Relaxed structures: V(110) on V2C(111) (ζ-Fe2N structure)

The metal film is strained to fit the substrate, and the learned potential PET-MAD placed it. DFT then relaxed the substrate's upper half and the film's two nearest planes, with the rest of the film rigid.

The substrate's slab alone (12 C and 24 V atoms), relaxed in r2SCAN+rVV10:
36
Lattice="6.7244 0 0 -3.0155 6.6322 0 0 0 26.7799" pbc="T T F"
V 2.548 0.775 5.5
V 5.268 0.414 6.039
C 3.93 1.931 6.113
C 2.402 5.074 6.149
V 4.353 5.203 6.28
V 0.477 4.966 6.545
C 0.526 3.021 6.844
V 2.511 3.2 6.836
C -0.94 6.359 6.992
V 5.3 2.971 7.198
V 0.631 1.109 7.429
V 3.469 0.838 7.928
V 2.506 5.711 8.219
V -1.366 5.434 8.692
V 0.711 3.531 8.929
C 0.234 0.142 9.151
C -1.274 3.458 9.151
V 3.465 3.301 9.323
V 5.578 1.538 9.69
C 3.603 1.375 9.874
C 2.1 4.676 9.863
V 1.615 1.291 10.079
V 0.682 6.026 10.328
V 3.525 5.752 10.801
V -1.143 3.99 11.092
V 1.694 3.717 11.589
V 3.751 1.855 11.822
C 0.253 5.102 12.026
V -0.185 1.627 12.181
C 1.799 1.806 12.172
V -1.167 6.493 12.466
V 1.682 6.256 12.742
C 5.122 2.895 12.907
C 3.633 6.386 12.87
V 3.783 4.414 12.973
V -0.215 4.048 13.516

The strained film alone (28 V atoms), relaxed in r2SCAN+rVV10:
28
Lattice="6.7244 0 0 -3.0155 6.6322 0 0 0 26.7799" pbc="T T F"
V 1.713 0.041 15.776
V 4.164 0.988 15.776
V -0.109 1.936 15.776
V 2.342 2.883 15.776
V 4.793 3.831 15.776
V 0.52 4.778 15.776
V 2.971 5.725 15.776
V 6.301 0.516 17.715
V 2.027 1.463 17.715
V 4.478 2.411 17.715
V 0.205 3.358 17.715
V 2.656 4.305 17.715
V -1.617 5.253 17.715
V 0.834 6.2 17.715
V 1.715 0.043 19.782
V 4.166 0.991 19.782
V -0.108 1.938 19.782
V 2.344 2.885 19.782
V 4.795 3.833 19.782
V 0.521 4.78 19.782
V 2.972 5.728 19.782
V 6.303 0.517 21.887
V 2.029 1.464 21.887
V 4.48 2.412 21.887
V 0.207 3.359 21.887
V 2.658 4.307 21.887
V -1.615 5.254 21.887
V 0.836 6.202 21.887
